Relaxed point defects in MgGeAl6P8 (Pm)

Each is one defect in a periodic cell, named by the atoms that it adds and removes. Nearby atoms may have rearranged, and its site needn't be the most stable one. Unless it was free, the lattice is the bulk crystal's, which may come from another functional.

One interstitial P atom (Al24Ge4Mg4P33, charge +2, atomic moments summing to 0.5 μB), loosely relaxed in r2SCAN:
65
Lattice="-6.3763 7.826 6.7062 6.3763 7.826 -6.7062 -6.3727 7.826 -6.7139" pbc="T T T"
P -0.808 15.648 -12.214
Al 0.087 13.679 -11.357
P -0.701 13.536 -9.096
Al -3.173 13.679 -9.081
Al -3.174 17.624 -9.084
P -3.994 11.747 -7.945
Ge 0.056 11.672 -7.918
P 2.404 11.733 -7.92
P -3.708 15.651 -7.863
P -3.996 19.553 -7.944
Mg -1.168 15.657 -7.509
Al -3.107 7.823 -5.705
Al 3.238 7.823 -5.712
P -7.153 11.741 -5.734
P -0.775 11.731 -5.735
Al -3.189 11.754 -5.706
Al -3.188 19.543 -5.706
P -7.154 19.556 -5.735
P -0.778 7.823 -5.494
P -7.242 15.649 -5.524
Al -3.235 15.649 -5.462
P -0.905 15.649 -5.128
P -3.93 5.852 -4.622
Al 0.043 5.861 -4.557
P 2.425 5.875 -4.59
Al -6.291 9.792 -4.647
P -3.931 9.793 -4.621
Al 0.042 9.786 -4.557
P 2.423 9.771 -4.592
Al -6.398 13.678 -4.556
Al -6.398 17.621 -4.557
P -4.026 13.644 -4.549
Al 0.045 13.611 -4.512
P -4.026 17.654 -4.549
P -5.757 7.814 -2.479
Al -3.12 5.812 -2.402
Al -3.124 9.831 -2.4
P -7.084 9.941 -2.39
P -0.754 5.812 -2.34
P -0.757 9.834 -2.341
P -7.189 13.608 -2.349
P -0.786 13.551 -2.33
Al -9.562 13.705 -2.331
Al -3.156 13.693 -2.337
Al -9.562 17.594 -2.332
Al -3.156 17.605 -2.337
P -7.189 17.696 -2.349
P -3.878 7.819 -1.3
Ge -0.003 3.943 -1.228
P -3.974 11.739 -1.215
Ge -0.005 11.702 -1.23
Ge -6.323 11.804 -1.213
P -3.826 15.649 -1.244
P -10.231 15.65 -1.222
Mg 0.095 7.824 -1.111
Mg -6.332 15.651 -1.144
Al -3.182 3.905 1.033
P -7.151 11.741 0.971
Al -3.183 11.741 1.032
Al -3.232 7.823 1.084
P -3.977 5.842 2.135
P -3.977 9.804 2.135
Al -6.331 9.861 2.194
P -7.162 9.922 4.376
Mg -6.371 7.824 5.53

One interstitial Mg atom (Al24Ge4Mg5P32, charge +2), relaxed in r2SCAN:
65
Lattice="-6.3763 7.826 6.7062 6.3763 7.826 -6.7062 -6.3727 7.826 -6.7139" pbc="T T T"
P -0.765 15.65 -12.11
Al -0.048 13.514 -11.349
P -0.757 13.641 -9.072
Al -3.169 13.706 -9.023
Al -3.169 17.592 -9.022
P -4.011 11.745 -7.905
P 2.35 11.734 -7.895
Ge -0.01 11.755 -7.927
P -3.781 15.649 -7.87
P -4.01 19.553 -7.905
Mg -0.203 15.65 -7.517
P -7.21 11.836 -5.762
P -7.209 19.464 -5.763
Al -3.109 7.822 -5.716
P -0.804 11.744 -5.709
Al -3.217 11.766 -5.66
Al -3.217 19.533 -5.661
Al 3.232 7.824 -5.624
Al 3.13 11.745 -5.65
Al -3.195 15.65 -5.591
P -0.796 7.824 -5.476
P -7.222 15.65 -5.469
P -0.889 15.649 -5.209
Al 0.028 5.854 -4.553
Al 0.029 9.794 -4.552
Al -6.422 9.962 -4.643
P -3.999 5.88 -4.548
P 2.409 5.862 -4.544
P -4.001 9.767 -4.548
P 2.41 9.786 -4.543
Al 0.014 13.635 -4.468
Al -6.377 13.702 -4.509
P -4.008 13.677 -4.526
Al -6.378 17.598 -4.508
P -4.008 17.622 -4.525
Mg -5.354 7.825 -3.303
P -7.132 9.833 -2.367
Al -3.14 5.831 -2.285
P -0.783 5.811 -2.345
Al -3.141 9.816 -2.285
P -0.784 9.836 -2.344
P -7.191 13.577 -2.312
P -0.806 13.569 -2.278
Al -9.563 13.691 -2.315
Al -3.18 13.693 -2.298
Al -9.561 17.609 -2.315
Al -3.179 17.606 -2.298
P -7.189 17.722 -2.311
Ge -0.01 3.955 -1.239
P -3.92 7.823 -1.204
Ge -6.385 11.719 -1.222
P -4.025 11.74 -1.187
Ge -0.009 11.693 -1.241
P -3.808 15.649 -1.173
P -10.232 15.651 -1.216
Mg 0.073 7.824 -1.089
Mg -6.329 15.649 -1.126
P -7.179 11.728 0.996
Al -3.19 7.823 1.098
Al -3.245 11.728 1.058
P -4.001 5.859 2.164
Al -6.362 9.837 2.239
P -4.001 9.788 2.164
P -7.182 9.906 4.429
Mg -6.363 7.824 5.595

One interstitial Al atom (Al25Ge4Mg4P32, charge +3), loosely relaxed in r2SCAN:
65
Lattice="-6.3763 7.826 6.7062 6.3763 7.826 -6.7062 -6.3727 7.826 -6.7139" pbc="T T T"
P -0.709 15.65 -11.98
Al 0.065 13.488 -11.403
P -0.745 13.607 -9.148
Al -3.198 13.672 -9.07
Al -3.203 17.623 -9.071
P -3.997 11.737 -7.924
Ge 0.036 11.751 -7.921
P 2.384 11.755 -7.916
P -3.703 15.647 -7.857
P -3.991 19.564 -7.924
Mg -1.077 15.647 -7.576
P -7.183 11.833 -5.789
P -7.184 19.465 -5.792
Al -3.088 7.825 -5.735
Al -3.201 11.767 -5.681
P -0.784 11.753 -5.72
Al 3.161 11.755 -5.675
Al -3.205 19.534 -5.678
Al 3.254 7.825 -5.601
P -0.773 7.824 -5.511
P -7.27 15.649 -5.512
Al -3.217 15.651 -5.484
P -0.884 15.649 -5.193
Al -6.31 9.986 -4.693
P -3.957 5.896 -4.575
Al 0.039 5.859 -4.583
P 2.42 5.856 -4.579
P -3.955 9.757 -4.582
Al 0.037 9.788 -4.577
P 2.418 9.794 -4.581
Al 0.034 13.634 -4.477
Al -6.392 13.709 -4.533
P -4.019 13.657 -4.519
Al -6.393 17.59 -4.534
P -4.021 17.643 -4.516
Al -5.719 7.822 -3
P -0.745 5.822 -2.368
P -0.75 9.825 -2.363
P -7.126 9.866 -2.44
Al -3.103 5.841 -2.346
Al -3.107 9.805 -2.35
P -7.171 13.557 -2.324
P -0.784 13.575 -2.281
Al -9.544 13.704 -2.335
Al -3.157 13.686 -2.3
Al -9.542 17.6 -2.334
Al -3.156 17.615 -2.299
P -7.168 17.732 -2.323
P -3.962 7.822 -1.362
Ge 0.006 3.96 -1.268
Ge 0.01 11.686 -1.269
Ge -6.331 11.719 -1.213
P -3.983 11.718 -1.208
P -10.22 15.652 -1.229
P -3.744 15.651 -1.162
Mg 0.1 7.824 -1.095
Mg -6.284 15.644 -1.147
Al -3.265 7.823 1.031
P -7.164 11.719 0.984
Al -3.216 11.718 1.036
P -3.987 5.857 2.14
P -3.988 9.789 2.141
Al -6.343 9.839 2.228
P -7.159 9.896 4.425
Mg -6.342 7.822 5.619

One interstitial Al atom (Al25Ge4Mg4P32, charge +2, atomic moments summing to 0.4 μB), loosely relaxed in r2SCAN:
65
Lattice="-6.3763 7.826 6.7062 6.3763 7.826 -6.7062 -6.3727 7.826 -6.7139" pbc="T T T"
P -0.785 15.65 -12.157
Al 0.03 13.584 -11.396
P -0.734 13.632 -9.124
Al -3.176 13.677 -9.07
Al -3.176 17.62 -9.07
P -3.999 11.745 -7.919
P 2.39 11.749 -7.914
Ge 0.038 11.755 -7.935
P -3.692 15.649 -7.857
P -3.998 19.554 -7.919
Mg -1.005 15.649 -7.557
P -7.18 11.8 -5.767
P -7.18 19.499 -5.767
Al -3.116 7.823 -5.706
Al 3.233 7.823 -5.681
Al 3.163 11.745 -5.668
Al -3.199 11.752 -5.671
P -0.783 11.75 -5.733
Al -3.2 19.545 -5.671
P -0.789 7.823 -5.503
P -7.228 15.649 -5.496
Al -3.212 15.649 -5.492
P -0.89 15.649 -5.158
Al -6.346 9.889 -4.69
P -3.975 5.889 -4.56
Al 0.038 5.857 -4.579
P 2.418 5.868 -4.582
P -3.975 9.756 -4.559
Al 0.038 9.79 -4.579
P 2.418 9.778 -4.582
Al 0.038 13.623 -4.488
Al -6.386 13.689 -4.533
P -4.017 13.655 -4.533
Al -6.386 17.608 -4.534
P -4.017 17.642 -4.532
Al -5.565 7.823 -2.973
P -0.749 5.822 -2.361
P -7.111 9.841 -2.418
P -0.749 9.827 -2.361
Al -3.111 5.856 -2.323
Al -3.111 9.79 -2.323
P -7.18 13.559 -2.332
P -0.794 13.561 -2.303
Al -9.553 13.692 -2.325
Al -3.167 13.687 -2.316
Al -9.552 17.607 -2.325
Al -3.166 17.611 -2.315
P -7.178 17.74 -2.332
Ge -0.003 3.957 -1.253
Ge -0.001 11.691 -1.253
P -3.92 7.823 -1.25
Ge -6.338 11.718 -1.23
P -3.985 11.724 -1.206
Mg -6.339 15.649 -1.156
P -3.82 15.649 -1.218
P -10.217 15.65 -1.225
Mg 0.11 7.824 -1.097
P -7.159 11.722 0.971
Al -3.213 11.728 1.04
Al -3.213 7.823 1.072
P -3.981 5.852 2.15
Al -6.338 9.849 2.218
P -3.981 9.794 2.15
P -7.169 9.911 4.403
Mg -6.351 7.823 5.556

One interstitial Ge atom (Al24Ge5Mg4P32, charge +4), loosely relaxed in r2SCAN:
65
Lattice="-6.3763 7.826 6.7062 6.3763 7.826 -6.7062 -6.3727 7.826 -6.7139" pbc="T T T"
P -0.803 15.652 -12.184
Al -0.016 13.675 -11.256
Al -3.138 13.675 -9.061
Al -3.136 17.629 -9.061
P -0.766 13.588 -9.043
P -3.992 11.747 -7.931
Ge -0.041 11.723 -7.935
P 2.308 11.663 -7.874
P -3.619 15.652 -7.913
P -3.993 19.556 -7.931
Mg -0.062 15.651 -7.824
Al -3.326 7.826 -5.691
Al 3.251 7.826 -5.652
Al 3.167 11.744 -5.652
Al -3.206 11.786 -5.687
P -0.805 11.786 -5.741
Al -3.205 19.518 -5.688
P -7.179 11.774 -5.647
Al -3.057 15.653 -5.608
P -7.179 19.531 -5.645
P -7.178 15.652 -5.39
P -0.729 15.652 -5.407
P -1.017 7.826 -4.986
Al 0.085 5.713 -4.581
P -4.035 5.815 -4.65
P 2.416 5.87 -4.567
Al -6.392 9.804 -4.551
P -4.034 9.836 -4.649
P 2.417 9.783 -4.566
Al 0.086 9.939 -4.581
P -3.959 13.71 -4.556
P -3.96 17.595 -4.556
Al -6.325 13.685 -4.461
Al 0.062 13.659 -4.516
Al -6.326 17.619 -4.459
Ge -1.509 7.824 -2.632
P -0.894 5.572 -2.411
Al -3.371 5.653 -2.431
Al -3.37 9.998 -2.43
P -0.892 10.078 -2.41
P -7.14 9.889 -2.337
P -0.806 13.522 -2.322
P -7.207 13.632 -2.272
Al -9.576 13.71 -2.347
Al -3.188 13.714 -2.316
Al -9.577 17.594 -2.348
Al -3.188 17.589 -2.316
P -7.208 17.673 -2.269
P -3.609 7.826 -1.377
Ge -6.418 11.756 -1.231
P -4.069 11.814 -1.167
P -10.25 15.652 -1.237
P -3.842 15.651 -1.171
Ge 0.05 3.853 -1.072
Ge 0.049 11.799 -1.071
Mg -6.329 15.652 -1.133
Mg -0.018 15.652 -1.137
Mg 0.419 7.841 -0.748
Al -3.112 7.826 1.046
P -7.18 11.693 0.964
Al -3.21 11.734 1.054
P -3.96 5.874 2.113
P -3.96 9.778 2.112
Al -6.314 9.819 2.19
P -7.183 9.956 4.385

One interstitial Ge atom (Al24Ge5Mg4P32, charge +2), loosely relaxed in r2SCAN:
65
Lattice="-6.3763 7.826 6.7062 6.3763 7.826 -6.7062 -6.3727 7.826 -6.7139" pbc="T T T"
P -0.808 15.662 -12.204
Al -0.027 13.586 -11.368
P -0.758 13.645 -9.071
Al -3.182 13.727 -9.025
Al -3.18 17.597 -9.024
P 2.368 11.741 -7.887
P -4.007 11.766 -7.898
Ge 0.016 11.759 -7.92
P -4.007 19.558 -7.901
P -3.758 15.662 -7.846
Mg -0.311 15.662 -7.469
Al -3.12 7.836 -5.694
Al 3.208 7.838 -5.653
P -7.2 11.831 -5.742
Al -3.209 11.787 -5.656
P -0.796 11.76 -5.712
P -7.198 19.496 -5.744
Al -3.209 19.542 -5.659
Al 3.145 11.756 -5.639
Al -3.191 15.664 -5.558
P -0.799 7.839 -5.469
P -7.217 15.664 -5.463
P -0.891 15.664 -5.139
Al -6.404 9.914 -4.663
P -3.994 5.887 -4.542
Al 0.028 5.87 -4.546
P 2.408 5.879 -4.546
P -3.994 9.786 -4.544
Al 0.029 9.806 -4.546
P 2.409 9.795 -4.544
Al 0.023 13.634 -4.458
Al -6.378 13.708 -4.507
P -4.01 13.689 -4.523
Al -6.376 17.621 -4.508
P -4.009 17.639 -4.524
Ge -5.435 7.839 -3.15
P -7.131 9.856 -2.367
Al -3.132 5.842 -2.283
P -0.775 5.827 -2.333
Al -3.131 9.832 -2.284
P -0.775 9.845 -2.333
P -7.189 13.58 -2.311
P -0.806 13.57 -2.278
Al -9.561 13.697 -2.3
Al -3.179 13.713 -2.3
Al -9.56 17.63 -2.302
Al -3.178 17.613 -2.301
P -7.188 17.743 -2.313
Ge -0.01 3.97 -1.221
P -3.909 7.838 -1.173
Ge -6.359 11.74 -1.212
Ge -0.011 11.704 -1.224
P -4.006 11.758 -1.18
P -10.217 15.664 -1.211
P -3.841 15.663 -1.19
Mg 0.088 7.836 -1.08
Mg -6.356 15.663 -1.125
P -7.173 11.741 0.994
Al -3.183 7.836 1.146
Al -3.23 11.745 1.067
P -3.997 5.863 2.181
P -3.995 9.81 2.179
Al -6.352 9.867 2.246
P -7.182 9.933 4.426
Mg -6.347 7.839 5.544

One interstitial Ge atom (Al24Ge5Mg4P32, charge +1, atomic moments summing to 0.4 μB), loosely relaxed in r2SCAN:
65
Lattice="-6.3763 7.826 6.7062 6.3763 7.826 -6.7062 -6.3727 7.826 -6.7139" pbc="T T T"
P -0.808 15.663 -12.206
Al -0.019 13.587 -11.362
P -0.746 13.666 -9.06
Al -3.162 13.736 -9.031
Al -3.161 17.59 -9.031
Ge 0.004 11.739 -7.924
P 2.374 11.742 -7.887
P -3.997 11.771 -7.909
P -3.997 19.555 -7.909
P -3.75 15.663 -7.845
Mg -0.325 15.662 -7.447
Al -3.132 7.837 -5.678
Al 3.212 7.837 -5.653
P -7.195 11.832 -5.731
Al -3.199 11.788 -5.658
P -0.792 11.76 -5.695
P -7.194 19.494 -5.734
Al -3.199 19.539 -5.658
Al 3.149 11.755 -5.643
Al -3.192 15.664 -5.552
P -0.804 7.837 -5.468
P -7.214 15.664 -5.497
P -0.896 15.664 -5.114
Al -6.396 9.913 -4.655
P -3.989 5.872 -4.556
P -3.989 9.802 -4.556
Al 0.02 5.865 -4.544
P 2.404 5.879 -4.546
Al 0.021 9.809 -4.544
P 2.404 9.794 -4.546
Al 0.027 13.628 -4.458
Al -6.381 13.721 -4.51
P -4.01 13.691 -4.523
Al -6.382 17.607 -4.51
P -4.01 17.635 -4.522
Ge -5.513 7.838 -3.131
P -7.121 9.834 -2.353
Al -3.145 5.847 -2.297
P -0.785 5.838 -2.336
Al -3.145 9.827 -2.297
P -0.785 9.835 -2.336
P -7.195 13.628 -2.324
P -0.799 13.572 -2.278
Al -9.555 13.71 -2.301
Al -3.169 13.708 -2.301
Al -9.555 17.615 -2.301
Al -3.169 17.618 -2.301
P -7.194 17.699 -2.322
Ge -0.011 3.978 -1.221
P -3.933 7.837 -1.18
Ge -0.01 11.696 -1.224
Ge -6.372 11.764 -1.219
P -4.002 11.758 -1.181
P -10.226 15.663 -1.196
P -3.83 15.663 -1.193
Mg 0.099 7.837 -1.099
Mg -6.346 15.663 -1.117
P -7.168 11.741 1.01
Al -3.185 7.836 1.132
Al -3.226 11.745 1.063
P -3.991 5.865 2.179
P -3.99 9.809 2.178
Al -6.348 9.873 2.248
P -7.175 9.929 4.428
Mg -6.349 7.837 5.548

P in place of one Mg atom (Al24Ge4Mg3P33, charge +3), loosely relaxed in r2SCAN:
64
Lattice="-6.3763 7.826 6.7062 6.3763 7.826 -6.7062 -6.3727 7.826 -6.7139" pbc="T T T"
P -0.841 15.652 -12.197
Al 0.046 13.741 -11.261
Al -3.234 13.729 -8.985
Al -3.232 17.574 -8.985
P -0.741 13.785 -8.91
P -4.036 11.748 -7.899
P 2.374 11.718 -7.871
P -3.913 15.652 -7.895
P -4.036 19.555 -7.899
Ge 0.036 11.782 -7.832
P -7.164 11.7 -5.692
Al -3.238 11.742 -5.65
P -0.818 11.71 -5.673
Al -3.201 15.652 -5.697
P -0.74 15.653 -5.702
P -7.164 19.603 -5.693
Al -3.238 19.56 -5.65
Al -3.102 7.826 -5.637
Al 3.181 7.826 -5.648
Al 3.18 11.725 -5.621
P -0.776 7.826 -5.45
P -7.255 15.652 -5.402
P -3.979 5.876 -4.556
Al -6.33 9.736 -4.553
P -3.98 9.774 -4.556
Al 0.037 13.615 -4.555
Al -6.344 13.653 -4.555
P -3.959 13.708 -4.556
Al -6.345 17.65 -4.554
P -3.959 17.595 -4.556
Al 0.021 5.873 -4.475
P 2.41 5.864 -4.513
Al 0.021 9.778 -4.474
P 2.411 9.787 -4.512
P -7.195 13.437 -2.362
P -0.824 13.66 -2.356
P -7.195 17.868 -2.361
Al -3.24 5.807 -2.332
P -0.866 5.781 -2.272
Al -3.239 9.845 -2.332
P -0.865 9.87 -2.271
Al -9.562 13.666 -2.304
Al -3.208 13.739 -2.303
Al -9.562 17.637 -2.304
Al -3.208 17.564 -2.303
P -7.114 9.689 -2.199
Ge -0.05 3.875 -1.226
P -4.088 7.827 -1.164
P -4.003 11.759 -1.165
Ge -0.05 11.777 -1.226
P -10.129 15.651 -1.194
Mg -6.469 15.652 -1.167
P -3.935 15.651 -1.179
P -6.351 7.822 -1.105
Ge -6.341 11.697 -1.126
Mg -0.035 7.825 -1.048
P -7.194 11.767 1.033
Al -3.196 11.752 1.085
Al -3.221 7.826 1.164
P -3.99 5.841 2.172
P -3.99 9.81 2.173
Al -6.339 9.863 2.153
P -7.2 9.817 4.352
Mg -6.274 7.825 5.599

P in place of one Mg atom (Al24Ge4Mg3P33, charge +1), relaxed in r2SCAN:
64
Lattice="-6.3763 7.826 6.7062 6.3763 7.826 -6.7062 -6.3727 7.826 -6.7139" pbc="T T T"
P -0.821 15.652 -12.072
Al 0.029 13.672 -11.189
Al -3.144 13.671 -9.003
Al -3.143 17.635 -9.004
P -0.734 13.505 -8.931
Ge -0.006 11.595 -7.901
P -4.027 11.731 -7.902
P 2.353 11.688 -7.879
P -0.068 15.648 -7.868
P -3.784 15.653 -7.934
P -4.029 19.573 -7.903
P -7.174 11.71 -5.689
P -0.809 11.695 -5.699
Al -3.143 15.651 -5.695
P -7.175 19.594 -5.684
Al -3.229 19.564 -5.651
Al -3.147 7.826 -5.635
Al 3.216 7.826 -5.594
Al -3.228 11.739 -5.65
Al 3.165 11.711 -5.628
P -0.721 15.652 -5.639
P -7.231 15.651 -5.526
P -0.812 7.824 -5.434
Al 0.045 13.634 -4.583
Al -6.37 13.696 -4.556
P -3.971 13.712 -4.564
Al -6.369 17.606 -4.557
P -3.97 17.591 -4.564
P -3.988 5.865 -4.544
Al -0.012 5.864 -4.465
P 2.381 5.865 -4.506
Al -6.348 9.807 -4.484
P -3.989 9.786 -4.543
Al -0.013 9.785 -4.466
P 2.379 9.786 -4.505
P -0.802 13.622 -2.371
Al -3.288 5.836 -2.295
P -0.887 5.795 -2.268
Al -3.288 9.815 -2.294
P -0.886 9.857 -2.269
Al -9.578 13.724 -2.291
P -7.198 13.696 -2.346
Al -3.176 13.72 -2.319
Al -9.579 17.579 -2.291
P -7.199 17.609 -2.347
Al -3.177 17.583 -2.319
P -7.11 9.973 -2.228
Ge -0.046 3.901 -1.223
P -4.111 7.825 -1.154
Ge -0.048 11.75 -1.218
P -4.025 11.79 -1.174
Ge -6.384 11.882 -1.196
P -10.271 15.651 -1.156
P -3.81 15.651 -1.156
Mg 0.076 7.826 -1.127
Mg -6.314 15.653 -1.066
Mg -0.034 15.651 -1.055
P -7.186 11.782 1.006
Al -3.207 7.825 1.1
Al -3.212 11.766 1.077
Al -6.331 9.844 2.123
P -3.974 5.848 2.165
P -3.974 9.802 2.164
P -7.18 9.853 4.335

P in place of one Mg atom (Al24Ge4Mg3P33, charge +2, atomic moments summing to 0.5 μB), loosely relaxed in r2SCAN:
64
Lattice="-6.3763 7.826 6.7062 6.3763 7.826 -6.7062 -6.3727 7.826 -6.7139" pbc="T T T"
P -0.833 15.652 -12.146
Al 0.038 13.71 -11.23
Al -3.193 13.704 -8.996
Al -3.193 17.599 -8.996
P -0.742 13.639 -8.932
P -4.032 11.741 -7.9
Ge 0.017 11.696 -7.867
P 2.365 11.709 -7.875
P -3.854 15.652 -7.908
P -4.032 19.562 -7.9
P -0.01 15.651 -7.838
P -7.169 11.705 -5.689
P -0.812 11.711 -5.686
Al -3.168 15.652 -5.69
P -0.73 15.652 -5.654
P -7.168 19.598 -5.689
Al -3.126 7.826 -5.641
Al 3.197 7.826 -5.628
Al -3.232 11.741 -5.649
Al 3.172 11.72 -5.624
Al -3.232 19.562 -5.65
P -7.243 15.651 -5.456
P -0.797 7.825 -5.445
P -3.983 5.872 -4.55
P -3.983 9.779 -4.55
Al 0.038 13.629 -4.556
Al -6.357 13.673 -4.554
P -3.966 13.709 -4.559
Al -6.357 17.63 -4.554
P -3.967 17.595 -4.559
Al 0.006 5.868 -4.478
P 2.395 5.865 -4.513
Al -6.339 9.767 -4.524
Al 0.006 9.782 -4.478
P 2.394 9.786 -4.512
P -7.195 13.561 -2.352
P -0.817 13.636 -2.356
P -7.195 17.742 -2.352
Al -3.257 5.825 -2.313
P -0.872 5.789 -2.276
Al -3.256 9.826 -2.313
P -0.872 9.862 -2.276
Al -9.569 13.692 -2.297
Al -3.196 13.728 -2.309
Al -9.569 17.611 -2.297
Al -3.197 17.574 -2.309
P -7.118 9.837 -2.225
Ge -0.048 3.892 -1.222
P -4.082 7.826 -1.154
Ge -6.36 11.782 -1.162
P -4.012 11.768 -1.169
Ge -0.048 11.759 -1.222
P -10.202 15.651 -1.179
P -3.879 15.651 -1.17
Mg 0.014 7.825 -1.081
Mg -6.4 15.652 -1.126
P -7.188 11.766 1.02
Al -3.211 7.826 1.137
Al -3.204 11.757 1.082
Al -6.338 9.848 2.15
P -3.984 5.845 2.171
P -3.984 9.806 2.171
P -7.194 9.841 4.351
Mg -6.34 7.825 5.618

Mg in place of one P atom (Al24Ge4Mg5P31, charge +1), loosely relaxed in r2SCAN:
64
Lattice="-6.3763 7.826 6.7062 6.3763 7.826 -6.7062 -6.3727 7.826 -6.7139" pbc="T T T"
P -0.778 15.666 -12.19
Al 0.039 13.735 -11.173
Al -3.191 13.748 -9.031
P -0.822 13.684 -9.001
Al -3.104 17.599 -9.009
Ge -0.031 11.77 -7.958
P -4.014 11.77 -7.931
P 2.355 11.75 -7.908
P -3.872 15.706 -7.9
P -3.889 19.56 -7.88
Mg 0.025 15.547 -7.616
Al -3.119 7.793 -5.671
P -0.757 11.664 -5.718
P -7.185 11.812 -5.742
Al -3.184 11.796 -5.716
Al 3.145 11.754 -5.655
Al 3.262 7.835 -5.626
P -7.149 15.723 -5.561
Al -3.171 15.683 -5.633
P -7.136 19.623 -5.553
P -0.782 7.754 -5.545
P -0.843 15.608 -5.299
Al -6.357 9.862 -4.676
P 2.407 5.877 -4.556
P -3.94 9.809 -4.579
Al -6.345 13.741 -4.592
P -3.965 13.698 -4.551
Al 0.032 5.842 -4.52
P -3.966 5.877 -4.545
Al 0.021 9.688 -4.519
P 2.432 9.789 -4.521
Al 0.036 13.582 -4.491
P -3.989 17.628 -4.53
Al -6.378 17.654 -4.467
Mg -1.828 10.849 -2.911
P -7.181 13.684 -2.383
Al -3.161 5.857 -2.334
P -0.78 5.893 -2.31
Al -4.476 9.667 -2.282
P -6.972 9.901 -2.324
P -0.783 13.239 -2.292
Al -9.558 13.724 -2.296
Al -3.139 13.711 -2.322
Al -9.564 17.6 -2.294
Al -3.156 17.635 -2.316
P -7.195 17.695 -2.281
Mg -0.058 8.193 -1.281
Ge -0.011 3.99 -1.231
P -3.789 7.807 -1.161
P -4.016 11.755 -1.165
Ge -6.415 11.881 -1.194
Mg -0.064 15.53 -1.177
P -10.282 15.656 -1.186
P -3.751 15.655 -1.19
Mg -6.26 15.673 -1.14
Ge 0.11 11.312 -1.004
P -7.151 11.723 1.024
Al -3.123 7.851 1.109
Al -9.562 11.74 1.079
Al -3.151 11.738 1.115
P -3.965 5.878 2.173
Al -6.332 9.794 2.208
P -3.968 9.794 2.175
P -7.158 9.917 4.402

Mg in place of one P atom (Al24Ge4Mg5P31, charge +3), loosely relaxed in r2SCAN:
64
Lattice="-6.3763 7.826 6.7062 6.3763 7.826 -6.7062 -6.3727 7.826 -6.7139" pbc="T T T"
P -0.757 15.656 -12.127
Al 0.061 13.623 -11.325
P -0.746 13.587 -9.096
Al -3.119 13.682 -9.036
Al -3.106 17.612 -8.992
Ge 0.016 11.759 -7.955
P -3.987 11.762 -7.888
P 2.381 11.756 -7.886
P -3.671 15.657 -7.888
P -4.029 19.513 -7.932
Mg 0.005 15.558 -7.753
P -7.154 19.502 -5.772
Al -3.221 7.819 -5.684
Al 3.299 7.806 -5.659
P -7.128 11.821 -5.687
P -0.777 11.817 -5.718
Al -3.238 19.543 -5.67
Al -3.203 11.815 -5.644
Al -3.089 15.688 -5.592
P -7.181 15.69 -5.394
P -0.756 15.685 -5.397
P -0.862 7.93 -5.18
Al 0.294 9.903 -4.912
P -3.953 5.862 -4.577
P 2.558 9.815 -4.556
Al -6.361 9.854 -4.624
Al 0.079 5.853 -4.456
P 2.438 5.88 -4.547
P -3.925 9.825 -4.538
Al -6.333 13.732 -4.454
P -3.967 13.734 -4.533
Al 0.046 13.708 -4.46
P -3.969 17.623 -4.521
Al -6.342 17.66 -4.475
Mg -1.835 9.051 -2.871
Al -3.186 5.839 -2.351
P -0.785 5.848 -2.268
Al -4.562 9.817 -2.252
P -7.003 9.964 -2.29
P -0.795 13.43 -2.291
Al -9.614 13.697 -2.303
P -7.237 13.7 -2.269
Al -3.15 13.701 -2.317
Al -9.548 17.622 -2.296
Al -3.162 17.62 -2.294
P -7.171 17.703 -2.262
Ge -0.091 11.373 -1.359
P -3.634 7.923 -1.257
Ge 0.021 3.942 -1.183
P -10.244 15.671 -1.198
P -3.82 15.654 -1.169
P -4.095 11.82 -1.138
Ge -6.44 11.924 -1.098
Mg -0.018 15.579 -1.112
Mg -6.337 15.692 -1.028
Mg 0.287 7.659 -0.854
Al -3.155 3.991 1.05
Al -3.135 7.883 1.109
Al -3.177 11.729 1.082
P -7.207 11.786 1.083
P -3.966 5.906 2.151
Al -6.335 9.846 2.231
P -3.974 9.815 2.184
P -7.163 9.904 4.432

Mg in place of one P atom (Al24Ge4Mg5P31, charge +5), relaxed in r2SCAN:
64
Lattice="-6.3763 7.826 6.7062 6.3763 7.826 -6.7062 -6.3727 7.826 -6.7139" pbc="T T T"
P -0.835 15.651 -12.159
Al -0.015 13.682 -11.256
Al -3.126 13.639 -9.069
Al -3.127 17.663 -9.069
P -0.754 13.554 -9.045
Ge -0.082 11.679 -7.938
P -4.083 11.787 -7.911
P -3.502 15.651 -7.874
P -4.084 19.516 -7.912
P 2.28 11.652 -7.848
Mg -0.738 15.652 -7.729
Al -3.136 7.824 -5.734
P -7.21 11.733 -5.684
P -0.84 11.725 -5.715
Al -3.253 11.798 -5.705
Al -3.254 19.506 -5.706
P -7.209 19.569 -5.686
Al 3.205 7.826 -5.616
Al 3.164 11.684 -5.629
P -7.254 15.652 -5.562
P -0.839 7.826 -5.465
Al -3.137 15.652 -5.512
P -0.815 15.651 -5.279
P -4.023 5.867 -4.66
P -4.023 9.783 -4.661
Al -0.015 5.872 -4.572
Al -6.391 9.794 -4.55
Al -0.016 9.779 -4.57
P 2.35 5.879 -4.526
P 2.349 9.772 -4.526
Al -6.412 13.632 -4.51
Al -0.035 13.624 -4.498
P -4.046 13.694 -4.528
P -4.046 17.61 -4.528
Al -6.412 17.672 -4.509
Al -3.089 5.172 -2.708
Al -3.094 10.471 -2.706
P -0.885 5.857 -2.275
P -0.888 9.793 -2.274
P -7.131 9.925 -2.339
P -0.871 13.511 -2.32
P -7.265 13.646 -2.324
Al -9.64 13.663 -2.253
Al -3.233 13.753 -2.294
Al -3.235 17.548 -2.292
Al -9.64 17.641 -2.253
P -7.265 17.657 -2.323
Ge -0.068 11.718 -1.153
Ge -6.458 11.798 -1.231
P -10.339 15.652 -1.229
Ge -0.067 3.935 -1.15
Mg -2.15 7.822 -1.075
Mg 0.508 7.826 -1.146
P -4.096 11.824 -1.141
P -3.877 15.65 -1.146
Mg -6.371 15.651 -1.109
Mg -0.12 15.654 -1.142
P -7.216 11.751 0.991
Al -3.212 11.792 1.077
Al -3.096 7.826 1.899
P -4.047 5.774 2.188
Al -6.411 9.853 2.208
P -4.047 9.877 2.188
P -7.249 9.972 4.385
